Relaxed point defects in SrBi2O4 (C2/m)

Each is one defect in a periodic cell, named by the atoms that it adds and removes. Nearby atoms may have rearranged, and its site needn't be the most stable one. Unless it was free, the lattice is the bulk crystal's, which may come from another functional.

One interstitial P atom (Bi16O32PSr8, charge +4, atomic moments summing to 0.6 μB), loosely relaxed in r2SCAN+rVV10:
57
Lattice="0.4813 -8.6559 -5.9718 -0.4813 -8.6559 5.9718 -9.1273 -2.164 -6.1495" pbc="T T T"
Sr -3.701 -8.702 -7.82
O -5.741 -6.554 -7.274
Bi -7.128 -10.738 -7.202
O -5.11 -10.651 -7.139
O -7.264 -13.054 -6.786
Bi -8.005 -6.521 -6.585
O -7.522 -8.691 -6.307
O -7.451 -4.348 -6.321
O -1.462 -10.756 -5.649
O -3.475 -8.418 -5.394
O -3.627 -12.831 -5.149
O -7.343 -1.973 -5.056
O -7.304 -11.036 -5.022
Bi -1.5 -8.611 -4.963
Bi -8.071 -17.175 -4.868
Sr -4.205 -15.197 -4.861
Bi -8.039 -13.133 -4.819
Sr -4.565 -10.569 -4.711
Sr -4.82 -6.464 -4.586
O -7.663 -6.509 -4.397
Bi -7.797 -8.919 -4.206
Bi -7.831 -4.088 -4.243
O -5.878 -8.7 -3.601
O -5.93 -4.29 -3.558
O -6.01 -16.463 -3.511
O -6.011 -13.925 -3.492
O -8.113 -15.195 -2.963
P -6.564 -15.197 -2.813
O -3.095 -6.472 -2.78
O -3.014 -10.797 -2.697
O -3.069 -2.196 -2.72
O -3.151 -15.132 -2.543
Sr -4.209 -12.908 -1.864
Bi -1.219 -15.098 -1.8
Bi -1.166 -10.826 -1.754
Sr -4.33 -8.764 -1.696
Bi -7.45 -6.493 -1.715
Bi -1.37 -6.517 -1.688
Sr -4.36 -4.247 -1.686
Bi -1.27 -2.132 -1.74
Bi -7.615 -10.934 -1.261
O -5.597 -10.955 -1.154
O -5.511 -6.522 -1.176
O -1.56 -17.25 -1.137
O -1.653 -12.95 -1.109
O -1.657 -8.717 -1.079
O -1.628 -4.306 -1.049
O -7.795 -8.623 -0.876
O -1.177 -15.109 0.429
O -2.144 -6.493 0.355
O -1.164 -10.834 0.5
O -3.981 -13.083 0.582
O -3.952 -8.907 0.81
Bi -1.996 -13.025 1.046
Bi -1.936 -8.674 1.054
Bi -2.088 -4.208 1.084
Sr -5.151 -11.017 1.309

One interstitial N atom (Bi16NO32Sr8, charge -3), loosely relaxed in r2SCAN+rVV10:
57
Lattice="0.4813 -8.6559 -5.9718 -0.4813 -8.6559 5.9718 -9.1273 -2.164 -6.1495" pbc="T T T"
Sr -3.883 -8.577 -7.456
Bi -6.922 -15.412 -7.254
Bi -7.048 -10.88 -7.206
Bi -7.213 -6.464 -7.199
O -5.039 -10.857 -6.866
O -5.236 -6.503 -6.764
O -7.313 -12.994 -6.576
O -7.373 -8.675 -6.562
O -7.396 -4.327 -6.575
O -2.32 -6.531 -5.784
O -1.243 -10.772 -5.502
O -3.446 -12.972 -5.222
O -7.206 -15.118 -5.075
O -7.813 -6.505 -5.113
O -7.335 -2.182 -5.059
O -7.353 -10.833 -5.028
O -3.634 -8.806 -4.946
Bi -1.633 -8.415 -4.824
Sr -4.59 -15.264 -4.65
Bi -7.6 -17.273 -4.467
Bi -7.709 -13.074 -4.473
Bi -7.906 -8.692 -4.486
Bi -7.839 -4.253 -4.477
Sr -4.686 -10.956 -4.404
Sr -4.662 -6.45 -4.411
O -5.848 -13.092 -3.582
O -5.985 -4.352 -3.591
O -5.697 -17.307 -3.436
O -6.138 -8.491 -3.449
O -3.211 -15.196 -2.674
O -2.826 -6.747 -2.702
O -2.942 -10.673 -2.571
O -3.096 -2.051 -2.542
Bi -1.332 -15.165 -1.688
Sr -4.356 -8.704 -1.722
Sr -4.304 -4.202 -1.711
Bi -1.136 -10.945 -1.634
Bi -1.071 -6.507 -1.631
Bi -1.252 -2.067 -1.625
Sr -4.402 -13.191 -1.528
O -5.472 -10.992 -1.195
Bi -7.484 -10.59 -1.235
O -5.375 -6.365 -1.214
O -1.849 -13.018 -1.139
O -1.586 -4.311 -1.094
O -1.689 -17.274 -1.013
O -1.077 -8.705 -0.98
N -6.896 -8.675 -0.349
O -0.237 -14.869 0.202
O -1.708 -6.514 0.415
O -1.568 -10.917 0.47
O -3.745 -8.732 0.614
Bi -1.969 -13.273 1.025
O -4.009 -12.864 0.991
Bi -1.777 -8.747 1.07
Bi -1.923 -4.287 1.062
Sr -5.125 -10.688 1.382

One interstitial N atom (Bi16NO32Sr8, charge -1), loosely relaxed in r2SCAN+rVV10:
57
Lattice="0.4813 -8.6559 -5.9718 -0.4813 -8.6559 5.9718 -9.1273 -2.164 -6.1495" pbc="T T T"
N -7.572 -10.551 -11.041
O -6.682 -11.199 -10.139
Sr -3.914 -8.568 -7.682
Bi -6.971 -15.001 -7.471
Bi -7.111 -10.773 -7.469
O -5.077 -10.85 -7.279
Bi -7.141 -6.481 -7.292
O -5.133 -6.464 -6.992
O -7.418 -12.897 -6.751
O -7.245 -8.635 -6.658
O -7.251 -4.314 -6.45
O -1.375 -10.808 -5.591
O -3.499 -12.968 -5.326
O -3.533 -8.678 -5.273
O -7.269 -14.961 -5.242
O -7.29 -10.812 -5.224
O -7.612 -6.608 -5.189
Bi -1.511 -8.619 -4.891
Sr -4.689 -10.822 -4.697
Bi -7.938 -16.994 -4.552
Sr -4.744 -15.062 -4.555
Bi -7.775 -12.913 -4.597
Bi -7.801 -8.763 -4.553
Sr -4.756 -6.594 -4.556
Bi -7.947 -4.566 -4.427
O -6.085 -17.177 -3.618
O -5.947 -12.904 -3.63
O -5.976 -8.649 -3.612
O -6.268 -4.999 -3.252
O -3.02 -6.44 -2.723
O -2.989 -2.136 -2.672
O -3.169 -15.129 -2.624
O -3.281 -10.816 -2.581
Sr -4.319 -4.379 -1.796
Bi -1.357 -15.039 -1.655
Bi -1.427 -10.852 -1.676
Bi -1.237 -6.537 -1.706
Bi -1.21 -2.105 -1.656
Sr -4.595 -12.862 -1.55
Sr -4.443 -8.695 -1.631
Bi -7.785 -10.715 -1.184
O -1.577 -17.25 -1.065
O -1.722 -8.671 -1.082
O -1.491 -4.332 -1.106
O -1.91 -12.949 -1.014
O -5.478 -6.524 -1.018
O -5.76 -10.68 -0.836
O -8.046 -8.493 -0.733
O -1.938 -15.106 0.422
O -1.929 -10.801 0.42
O -1.8 -6.493 0.372
O -4.029 -8.599 0.854
O -4.218 -12.918 0.967
Bi -1.989 -4.334 1.014
Bi -2.022 -8.646 1.085
Bi -2.188 -12.953 1.161
Sr -5.232 -10.642 1.547

One interstitial N atom (Bi16NO32Sr8, charge +1, atomic moments summing to 1.5 μB), loosely relaxed in r2SCAN+rVV10:
57
Lattice="0.4813 -8.6559 -5.9718 -0.4813 -8.6559 5.9718 -9.1273 -2.164 -6.1495" pbc="T T T"
N -6.254 -9.07 -9.145
Bi -7.069 -15.106 -7.362
Sr -3.744 -8.66 -7.408
Bi -7.132 -10.836 -7.201
Bi -7.152 -6.569 -7.173
O -5.109 -10.757 -6.95
O -5.145 -6.604 -6.861
O -7.262 -4.364 -6.559
O -7.162 -13.036 -6.532
O -7.44 -8.706 -6.49
O -1.332 -10.819 -5.556
O -7.655 -2.105 -5.255
O -7.412 -15.292 -5.193
O -3.506 -12.937 -5.203
O -7.506 -10.895 -5.023
O -3.502 -8.648 -4.987
O -7.567 -6.508 -5.026
Bi -8.348 -17.308 -4.913
Bi -1.488 -8.723 -4.809
Sr -4.627 -15.062 -4.64
Bi -7.795 -13.08 -4.496
Sr -4.771 -10.859 -4.484
Bi -7.876 -4.314 -4.507
Bi -7.891 -8.725 -4.408
Sr -4.826 -6.519 -4.411
O -5.973 -13.07 -3.559
O -6.032 -8.701 -3.549
O -6.062 -4.251 -3.544
O -5.689 -17.08 -3.421
O -3.211 -15.176 -2.557
O -3.133 -10.884 -2.588
O -3.076 -6.425 -2.624
O -3.08 -2.199 -2.628
Bi -1.328 -15.145 -1.73
Sr -4.35 -8.707 -1.687
Sr -4.374 -4.286 -1.663
Bi -1.257 -2.163 -1.669
Sr -4.448 -13.07 -1.596
Bi -1.327 -10.877 -1.632
Bi -1.289 -6.516 -1.632
Bi -7.612 -10.91 -1.394
O -5.545 -6.534 -1.128
O -1.651 -17.308 -1.018
O -1.718 -13.033 -1.011
O -5.625 -10.818 -1.004
O -1.681 -8.697 -1.047
O -1.534 -4.325 -1.034
O -8.088 -8.678 -0.919
O -1.897 -10.855 0.447
O -1.941 -6.502 0.421
O -1.576 -15.174 0.458
O -4.082 -8.691 0.791
O -4.082 -13.037 0.856
Bi -2.084 -12.969 1.149
Bi -2.075 -8.68 1.096
Bi -1.986 -4.325 1.09
Sr -5.212 -10.879 1.426

One interstitial N atom (Bi16NO32Sr8, charge +3), loosely relaxed in r2SCAN+rVV10:
57
Lattice="0.4813 -8.6559 -5.9718 -0.4813 -8.6559 5.9718 -9.1273 -2.164 -6.1495" pbc="T T T"
Sr -4.146 -8.784 -7.533
Bi -7.168 -10.893 -7.366
Bi -7.173 -15.107 -7.265
Bi -7.049 -6.498 -7.315
O -5.193 -10.937 -6.93
O -7.888 -17.307 -6.68
O -7.037 -8.718 -6.604
O -7.127 -4.329 -6.623
O -7.19 -12.997 -6.499
O -1.569 -10.84 -5.612
O -8.16 -10.83 -5.378
O -7.332 -6.492 -5.168
O -7.498 -2.172 -5.159
O -7.638 -15.167 -5.109
O -3.518 -13.183 -5.061
O -3.545 -8.596 -5.142
Bi -1.548 -8.716 -4.843
Sr -4.614 -10.865 -4.557
Bi -7.758 -8.59 -4.565
Sr -4.707 -6.452 -4.592
Bi -7.848 -4.349 -4.589
Bi -7.918 -17.386 -4.461
Sr -5.172 -14.946 -4.451
Bi -7.965 -13.008 -4.493
O -5.976 -17.321 -3.732
O -5.975 -8.853 -3.584
O -6.149 -12.75 -3.537
O -6.109 -4.35 -3.489
O -3.223 -15.298 -2.735
O -3.14 -10.837 -2.595
O -3.203 -6.481 -2.576
O -3.26 -2.089 -2.584
Bi -1.275 -10.917 -1.782
Bi -1.288 -6.414 -1.849
Sr -4.327 -8.641 -1.748
Bi -1.425 -2.126 -1.705
Sr -4.45 -12.815 -1.597
Sr -4.454 -4.436 -1.573
Bi -0.92 -15.152 -1.377
Bi -7.523 -10.85 -1.337
O -5.503 -15.093 -1.196
O -1.581 -8.667 -1.234
O -1.721 -13.052 -1.06
O -1.75 -4.321 -1.147
O -1.599 -17.246 -0.995
O -5.555 -10.647 -0.866
O -5.677 -6.676 -0.905
O -1.678 -10.806 0.321
O -1.421 -6.494 0.302
O -1.591 -15.124 0.614
O -4.042 -12.954 0.813
Bi -1.307 -8.641 0.876
Bi -1.97 -4.358 1.01
Bi -2.032 -12.912 1.109
Sr -5.368 -10.947 1.567
O -3.713 -7.961 1.554
N -3.043 -7.379 2.451

One interstitial N atom (Bi16NO32Sr8, charge -2, atomic moments summing to 0.8 μB), loosely relaxed in r2SCAN+rVV10:
57
Lattice="0.4813 -8.6559 -5.9718 -0.4813 -8.6559 5.9718 -9.1273 -2.164 -6.1495" pbc="T T T"
Sr -3.935 -8.621 -7.57
Bi -7.069 -10.801 -7.35
Bi -7.141 -15.144 -7.262
Bi -7.102 -6.49 -7.198
O -5.069 -10.805 -6.984
O -5.062 -6.435 -7.007
O -1.416 -8.617 -6.878
O -7.344 -12.98 -6.622
O -7.339 -8.693 -6.632
O -7.366 -4.316 -6.627
O -1.387 -10.753 -5.503
O -7.441 -10.846 -5.223
O -7.503 -15.145 -5.116
O -3.554 -12.977 -5.14
O -7.393 -2.141 -5.099
O -3.736 -8.593 -5.005
O -7.308 -6.459 -5.048
Bi -1.703 -8.61 -4.727
Bi -7.823 -17.341 -4.497
Sr -4.779 -15.141 -4.533
Bi -7.902 -12.925 -4.508
Sr -4.816 -10.852 -4.504
Bi -8.042 -8.871 -4.459
Sr -4.731 -6.314 -4.54
Bi -7.793 -4.292 -4.535
O -5.958 -4.243 -3.561
O -6.005 -17.279 -3.521
O -6.055 -12.92 -3.548
O -6.372 -9.149 -3.19
O -3.066 -15.2 -2.695
O -3.078 -10.781 -2.675
O -3.153 -6.435 -2.6
O -3.092 -2.053 -2.629
Bi -1.226 -15.34 -1.722
Sr -4.286 -12.975 -1.681
Bi -1.248 -10.799 -1.702
Sr -4.378 -8.648 -1.686
Bi -1.287 -6.412 -1.716
Bi -1.265 -1.965 -1.661
Sr -4.332 -4.273 -1.645
Bi -7.436 -10.725 -1.406
O -1.612 -8.596 -1.193
O -1.666 -12.92 -1.085
O -5.6 -6.455 -1.064
O -1.673 -4.249 -1.078
O -5.436 -10.857 -0.972
O -7.71 -8.643 -0.581
O -1.679 -10.757 0.403
O -1.76 -6.43 0.369
O -1.843 -15.147 0.543
O -4.097 -8.597 0.749
O -3.974 -12.932 0.808
Bi -1.947 -12.977 1.044
Bi -2.028 -8.594 1.062
Bi -2.009 -4.262 1.068
Sr -5.202 -10.768 1.447
N -0.554 -8.342 2.84

One interstitial N atom (Bi16NO32Sr8, atomic moments summing to 0.7 μB), loosely relaxed in r2SCAN+rVV10:
57
Lattice="0.4813 -8.6559 -5.9718 -0.4813 -8.6559 5.9718 -9.1273 -2.164 -6.1495" pbc="T T T"
Sr -3.959 -8.566 -7.532
Bi -7.132 -15.178 -7.284
Bi -7.009 -10.841 -7.298
Bi -7.117 -6.495 -7.218
O -4.989 -10.832 -7.026
O -5.11 -6.49 -6.916
O -7.232 -13.001 -6.607
O -7.257 -8.671 -6.597
O -7.161 -4.328 -6.486
O -1.192 -10.865 -5.317
O -3.466 -12.997 -5.181
O -7.481 -15.15 -5.13
O -7.365 -10.842 -5.141
O -7.496 -6.519 -5.068
O -7.572 -2.154 -5.089
O -3.582 -8.683 -5.045
Bi -1.572 -8.644 -4.768
Sr -4.739 -15.18 -4.553
Bi -7.894 -17.28 -4.483
Bi -7.801 -12.984 -4.53
Sr -4.717 -10.875 -4.518
Bi -7.838 -8.708 -4.524
Sr -4.776 -6.479 -4.475
Bi -7.855 -4.351 -4.454
O -5.976 -13.033 -3.592
O -6.072 -17.312 -3.527
O -6.044 -8.66 -3.548
O -6.051 -4.309 -3.472
O -3.156 -15.185 -2.596
O -3.137 -10.875 -2.572
O -3.052 -6.389 -2.596
N -2.771 -2.601 -2.58
Sr -4.366 -8.693 -1.71
Bi -1.354 -15.185 -1.598
Sr -4.418 -12.997 -1.621
Bi -1.314 -10.877 -1.623
Bi -1.252 -6.555 -1.598
Sr -4.433 -4.441 -1.605
Bi -0.976 -2.193 -1.359
Bi -7.643 -10.822 -1.273
O -5.633 -10.798 -1.056
O -5.606 -6.56 -1.054
O -1.702 -13.034 -1.006
O -1.679 -8.708 -1.049
O -1.714 -17.389 -0.944
O -1.197 -4.368 -0.828
O -7.863 -8.67 -0.606
O -1.921 -6.532 0.433
O -1.935 -15.18 0.467
O -1.844 -10.862 0.463
O -4.106 -8.644 0.694
O -4.106 -12.964 0.826
Bi -2.13 -8.712 1.134
Bi -2.111 -12.99 1.181
Bi -1.961 -4.427 1.216
Sr -5.394 -10.825 1.39
O -3.583 -10.097 2.863

One interstitial N atom (Bi16NO32Sr8, charge +2, atomic moments summing to 0.8 μB), loosely relaxed in r2SCAN+rVV10:
57
Lattice="0.4813 -8.6559 -5.9718 -0.4813 -8.6559 5.9718 -9.1273 -2.164 -6.1495" pbc="T T T"
Sr -3.943 -8.528 -7.564
Bi -7.174 -15.166 -7.298
Bi -7.092 -10.849 -7.261
Bi -7.081 -6.541 -7.274
O -5.071 -10.76 -7.139
O -5.101 -6.378 -6.817
O -7.229 -8.674 -6.596
O -7.831 -4.338 -6.649
O -7 -13.028 -6.52
O -8.105 -15.142 -5.291
O -1.173 -10.8 -5.332
O -3.519 -12.952 -5.18
O -7.379 -10.822 -5.116
O -3.568 -8.677 -5.139
O -7.51 -6.516 -5.121
O -7.619 -2.179 -5.066
Bi -1.565 -8.558 -4.835
Sr -4.629 -15.161 -4.561
Sr -4.716 -10.835 -4.576
Bi -7.957 -17.302 -4.477
Bi -7.754 -12.933 -4.492
Bi -7.867 -8.688 -4.533
Bi -7.894 -4.397 -4.455
Sr -4.869 -6.646 -4.386
O -5.951 -4.362 -3.738
O -6.15 -17.068 -3.516
O -5.943 -13.144 -3.534
O -6.089 -8.694 -3.497
O -3.163 -15.14 -2.582
O -3.209 -2.275 -2.57
O -3.242 -10.846 -2.531
O -3.241 -6.472 -2.544
Bi -1.292 -10.763 -1.879
Bi -1.332 -15.164 -1.687
Bi -1.405 -6.529 -1.653
Sr -4.369 -12.969 -1.63
Sr -4.477 -8.762 -1.554
Sr -4.518 -4.41 -1.625
Bi -1.009 -2.175 -1.373
O -1.659 -12.94 -1.151
Bi -7.68 -10.786 -1.247
O -1.807 -8.702 -1.119
O -1.673 -17.33 -1.006
O -5.671 -6.584 -0.973
O -1.554 -4.307 -0.976
O -5.699 -10.979 -0.867
O -7.718 -8.656 -0.528
O -1.193 -10.793 0.271
O -1.908 -15.07 0.376
O -1.959 -6.554 0.421
O -4.04 -8.804 0.903
Bi -1.432 -12.881 0.979
Bi -2.001 -8.779 1.065
Bi -2.012 -4.413 1.142
O -3.557 -12.102 1.515
Sr -5.595 -10.645 1.576
N -2.936 -11.191 2.327
